Relaxed structures: TiAl(101) on LiYF4(101) (scheelite structure)

The metal film is strained to fit the substrate, and the learned potential PET-MAD placed it. DFT then relaxed the substrate's upper half and the film's two nearest planes, with the rest of the film rigid.

The interface (28 Al, 48 F, 12 Li, 28 Ti and 12 Y atoms), relaxed in r2SCAN+rVV10:
128
Lattice="2.3827 -9.4239 0 8.5021 4.712 0 0 0 28.6712" pbc="T T F"
F 3.481 -6.007 5.5
F 5.52 -1.295 5.5
F 7.56 3.417 5.5
Li 4.984 -5.251 6.134
Li 0.562 -0.539 6.134
Li 7.024 -0.539 6.134
F 1.523 -4.391 6.428
F 7.985 -4.391 6.428
F 3.562 0.321 6.428
F 6.264 -6.447 6.702
F 1.841 -1.735 6.702
F 8.303 -1.735 6.702
F 3.317 -8.333 6.956
Y 2.048 -6.42 7.017
F 5.357 -3.621 6.956
Y 4.087 -1.708 7.017
F 7.397 1.091 6.956
Y 6.127 3.004 7.017
F 3.966 -6.013 8.118
Y 0.843 -3.192 8.127
Y 7.305 -3.192 8.127
F 6.006 -1.301 8.118
Y 2.883 1.52 8.127
F 8.046 3.411 8.118
F 3.114 -3.22 8.408
F 9.576 -3.22 8.408
F 5.154 1.492 8.408
F 1.379 -5.257 8.845
F 7.841 -5.257 8.845
F 3.419 -0.545 8.845
Li 4.08 -4.564 9.305
Li 10.542 -4.564 9.305
Li 6.119 0.148 9.305
F 3.661 -8.414 9.685
F 5.701 -3.703 9.685
F 7.74 1.009 9.685
F 7.706 -2.082 10.042
F 5.676 -6.774 10.058
F 1.27 -2.136 10.096
Li 7.329 -5.993 10.474
Li 2.906 -1.265 10.491
Li 9.356 -1.29 10.489
F 3.511 -5.258 10.923
F 7.695 4.11 11.046
F 5.67 -0.609 11.073
F 10.318 -2.658 11.304
F 5.881 2.112 11.418
F 7.614 -4.459 11.51
F 3.874 -2.526 11.502
F 3.142 0.266 11.539
Y 4.091 -7.339 11.586
Y 6.192 -2.715 11.633
F 9.531 0.206 11.646
Y 8.156 2.043 11.615
F 8.129 -2.16 12.674
F 5.968 -7.013 12.811
F 5.141 -4.311 12.768
Y 2.904 -4.074 12.797
Y 9.403 -4.016 12.828
F 1.486 -2.275 12.826
Y 4.971 0.611 12.838
F 3.156 -8.893 12.892
F 7.21 0.548 12.928
F 3.199 -6.18 13.324
F 5.615 -1.688 13.643
F 7.285 3.286 13.626
Li 6.067 -5.495 13.805
Li 1.707 -0.746 13.767
Li 8.163 -0.732 13.772
F 7.522 -4.354 14.026
F 3.414 -0.226 14.078
F 1.248 -4.591 14.354
Ti 5.64 -2.092 15.745
Ti 7.106 3.214 15.801
Ti 7.551 -4.163 16.048
Ti 2.308 -5.452 16.081
Ti 3.756 -0.1 16.097
Al 6.879 -6.879 16.215
Al 10.171 -3.476 16.168
Al 3.107 -2.783 16.25
Al 6.402 0.562 16.163
Ti 9.001 1.221 16.15
Ti 4.241 -7.479 16.283
Al 4.93 -4.798 16.25
Al 8.198 -1.526 16.37
Al 1.151 -0.785 16.354
Al 9.141 -4.645 18.397
Al 5.378 -0.602 18.393
Al 3.917 -5.941 18.49
Ti 6.524 -5.32 18.533
Al 2.055 -3.941 18.458
Ti 4.653 -3.255 18.509
Al 7.226 -2.638 18.474
Ti 9.838 -1.935 18.52
Al 3.469 1.423 18.479
Ti 6.07 2.092 18.474
Al 8.637 2.782 18.467
Ti 3.248 -8.628 18.576
Ti 2.752 -1.248 18.559
Ti 7.977 0.104 18.56
Al 2.847 -7.152 20.826
Ti 5.446 -6.479 20.826
Al 8.045 -5.806 20.826
Ti 3.55 -4.46 20.826
Al 6.15 -3.787 20.826
Ti 8.749 -3.114 20.826
Ti 1.655 -2.441 20.826
Al 4.255 -1.767 20.826
Ti 6.854 -1.094 20.826
Al 9.453 -0.421 20.826
Al 2.359 0.252 20.826
Ti 4.959 0.925 20.826
Al 7.558 1.598 20.826
Ti 8.262 4.291 20.826
Ti 4.377 -7.568 23.134
Ti 2.481 -5.549 23.134
Al 5.081 -4.876 23.134
Ti 7.68 -4.203 23.134
Al 10.28 -3.53 23.134
Al 3.185 -2.857 23.134
Ti 5.785 -2.183 23.134
Al 8.384 -1.51 23.134
Al 1.29 -0.837 23.134
Ti 3.889 -0.164 23.134
Al 6.489 0.509 23.134
Ti 9.088 1.182 23.134
Al 4.593 2.529 23.134
Ti 7.193 3.202 23.134

The substrate's slab alone (48 F, 12 Li and 12 Y atoms), relaxed in r2SCAN+rVV10:
72
Lattice="2.3827 -9.4239 0 8.5021 4.712 0 0 0 28.6712" pbc="T T F"
F 3.481 -6.007 5.5
F 5.52 -1.295 5.5
F 7.56 3.417 5.5
Li 4.984 -5.251 6.134
Li 0.562 -0.539 6.134
Li 7.024 -0.539 6.134
F 1.523 -4.391 6.428
F 7.985 -4.391 6.428
F 3.562 0.321 6.428
F 6.264 -6.447 6.702
F 1.841 -1.735 6.702
F 8.303 -1.735 6.702
F 3.317 -8.333 6.956
Y 2.048 -6.42 7.017
F 5.357 -3.621 6.956
Y 4.087 -1.708 7.017
F 7.397 1.091 6.956
Y 6.127 3.004 7.017
F 3.966 -6.013 8.118
Y 0.843 -3.192 8.127
Y 7.305 -3.192 8.127
F 6.006 -1.301 8.118
Y 2.883 1.52 8.127
F 8.046 3.411 8.118
F 3.114 -3.22 8.408
F 9.576 -3.22 8.408
F 5.154 1.492 8.408
F 1.379 -5.257 8.845
F 7.841 -5.257 8.845
F 3.419 -0.545 8.845
Li 4.08 -4.564 9.305
Li 10.542 -4.564 9.305
Li 6.119 0.148 9.305
F 3.661 -8.414 9.685
F 5.701 -3.703 9.685
F 7.74 1.009 9.685
F 5.692 -6.871 10.101
F 1.273 -2.162 10.1
F 7.734 -2.152 10.098
Li 7.334 -6.056 10.457
Li 2.916 -1.346 10.457
Li 9.381 -1.348 10.456
F 3.549 -5.332 10.921
F 5.592 -0.615 10.92
F 7.64 4.094 10.927
F 3.863 -2.663 11.37
F 10.321 -2.664 11.379
F 5.902 2.052 11.371
F 7.435 -4.571 11.627
F 3.002 0.132 11.643
F 9.464 0.126 11.649
Y 4.094 -7.397 11.655
Y 6.138 -2.681 11.653
Y 8.176 2.027 11.652
F 6.041 -6.973 12.826
Y 2.883 -4.175 12.753
Y 9.335 -4.184 12.755
F 1.62 -2.261 12.823
F 8.08 -2.267 12.833
Y 4.921 0.537 12.753
F 3.086 -8.851 13.08
F 5.133 -4.141 13.07
F 7.171 0.564 13.065
F 3.432 -6.192 13.357
F 5.458 -1.484 13.351
F 7.497 3.219 13.361
Li 1.976 -0.63 13.648
Li 8.449 -0.63 13.618
Li 6.371 -5.355 13.68
F 1.454 -4.591 14.263
F 7.896 -4.61 14.265
F 3.485 0.12 14.268

The substrate's slab alone (48 F, 12 Li and 12 Y atoms), relaxed in r2SCAN+rVV10:
72
Lattice="2.3827 -9.4239 0 8.5021 4.712 0 0 0 28.6712" pbc="T T F"
F 3.481 -6.007 5.5
F 5.52 -1.295 5.5
F 7.56 3.417 5.5
Li 4.984 -5.251 6.134
Li 0.562 -0.539 6.134
Li 7.024 -0.539 6.134
F 1.523 -4.391 6.428
F 7.985 -4.391 6.428
F 3.562 0.321 6.428
F 6.264 -6.447 6.702
F 1.841 -1.735 6.702
F 8.303 -1.735 6.702
F 3.317 -8.333 6.956
Y 2.048 -6.42 7.017
F 5.357 -3.621 6.956
Y 4.087 -1.708 7.017
F 7.397 1.091 6.956
Y 6.127 3.004 7.017
F 3.966 -6.013 8.118
Y 0.843 -3.192 8.127
Y 7.305 -3.192 8.127
F 6.006 -1.301 8.118
Y 2.883 1.52 8.127
F 8.046 3.411 8.118
F 3.114 -3.22 8.408
F 9.576 -3.22 8.408
F 5.154 1.492 8.408
F 1.379 -5.257 8.845
F 7.841 -5.257 8.845
F 3.419 -0.545 8.845
Li 4.08 -4.564 9.305
Li 10.542 -4.564 9.305
Li 6.119 0.148 9.305
F 3.661 -8.414 9.685
F 5.701 -3.703 9.685
F 7.74 1.009 9.685
F 5.685 -6.855 10.095
F 1.263 -2.143 10.095
F 7.725 -2.143 10.095
Li 7.324 -6.035 10.461
Li 2.902 -1.323 10.461
Li 9.364 -1.323 10.461
F 3.547 -5.308 10.921
F 5.587 -0.596 10.921
F 7.627 4.116 10.921
F 3.853 -2.641 11.363
F 10.315 -2.641 11.363
F 5.892 2.071 11.363
Y 4.086 -7.372 11.648
F 7.418 -4.558 11.645
Y 6.125 -2.66 11.648
F 2.996 0.154 11.645
F 9.458 0.153 11.645
Y 8.165 2.052 11.648
F 6.032 -6.946 12.818
Y 2.873 -4.151 12.751
Y 9.336 -4.151 12.751
F 1.61 -2.235 12.818
F 8.072 -2.235 12.818
Y 4.913 0.561 12.751
F 3.082 -8.831 13.068
F 5.122 -4.119 13.068
F 7.161 0.593 13.068
F 3.4 -6.174 13.344
F 5.44 -1.462 13.344
F 7.479 3.25 13.344
Li 6.399 -5.315 13.632
Li 1.976 -0.603 13.632
Li 8.438 -0.603 13.632
F 1.438 -4.559 14.266
F 7.9 -4.56 14.266
F 3.478 0.153 14.266

The strained film alone (28 Al and 28 Ti atoms), relaxed in r2SCAN+rVV10:
56
Lattice="2.3827 -9.4239 0 8.5021 4.712 0 0 0 28.6712" pbc="T T F"
Al 3.88 -5.62 16.235
Al 9.079 -4.273 16.235
Al 1.985 -3.6 16.235
Al 7.184 -2.254 16.235
Al 5.288 -0.235 16.235
Al 3.393 1.785 16.235
Al 8.592 3.131 16.235
Ti 3.176 -8.294 16.384
Ti 6.479 -4.929 16.384
Ti 4.584 -2.909 16.384
Ti 9.783 -1.563 16.384
Ti 2.689 -0.89 16.384
Ti 7.887 0.457 16.384
Ti 5.992 2.476 16.384
Al 2.824 -6.755 18.641
Al 8.022 -5.408 18.641
Al 6.127 -3.389 18.641
Al 4.232 -1.369 18.641
Al 9.43 -0.023 18.641
Al 2.336 0.65 18.641
Al 7.535 1.996 18.641
Ti 5.423 -6.088 18.655
Ti 10.622 -4.742 18.655
Ti 3.527 -4.069 18.655
Ti 8.726 -2.723 18.655
Ti 1.632 -2.05 18.655
Ti 6.831 -0.703 18.655
Ti 4.935 1.316 18.655
Ti 4.339 -7.25 20.975
Al 6.939 -6.577 20.975
Ti 2.444 -5.23 20.975
Al 5.043 -4.557 20.975
Ti 7.643 -3.884 20.975
Al 10.242 -3.211 20.975
Al 3.148 -2.538 20.975
Ti 5.747 -1.865 20.975
Al 8.347 -1.191 20.975
Al 1.253 -0.518 20.975
Ti 3.852 0.155 20.975
Al 6.451 0.828 20.975
Ti 9.051 1.501 20.975
Ti 7.155 3.52 20.975
Ti 3.27 -8.339 23.283
Al 3.974 -5.646 23.283
Ti 6.574 -4.973 23.283
Al 9.173 -4.3 23.283
Al 2.079 -3.627 23.283
Ti 4.678 -2.954 23.283
Al 7.278 -2.281 23.283
Ti 9.877 -1.608 23.283
Ti 2.783 -0.934 23.283
Al 5.382 -0.261 23.283
Ti 7.982 0.412 23.283
Al 3.487 1.758 23.283
Ti 6.086 2.431 23.283
Al 8.686 3.104 23.283
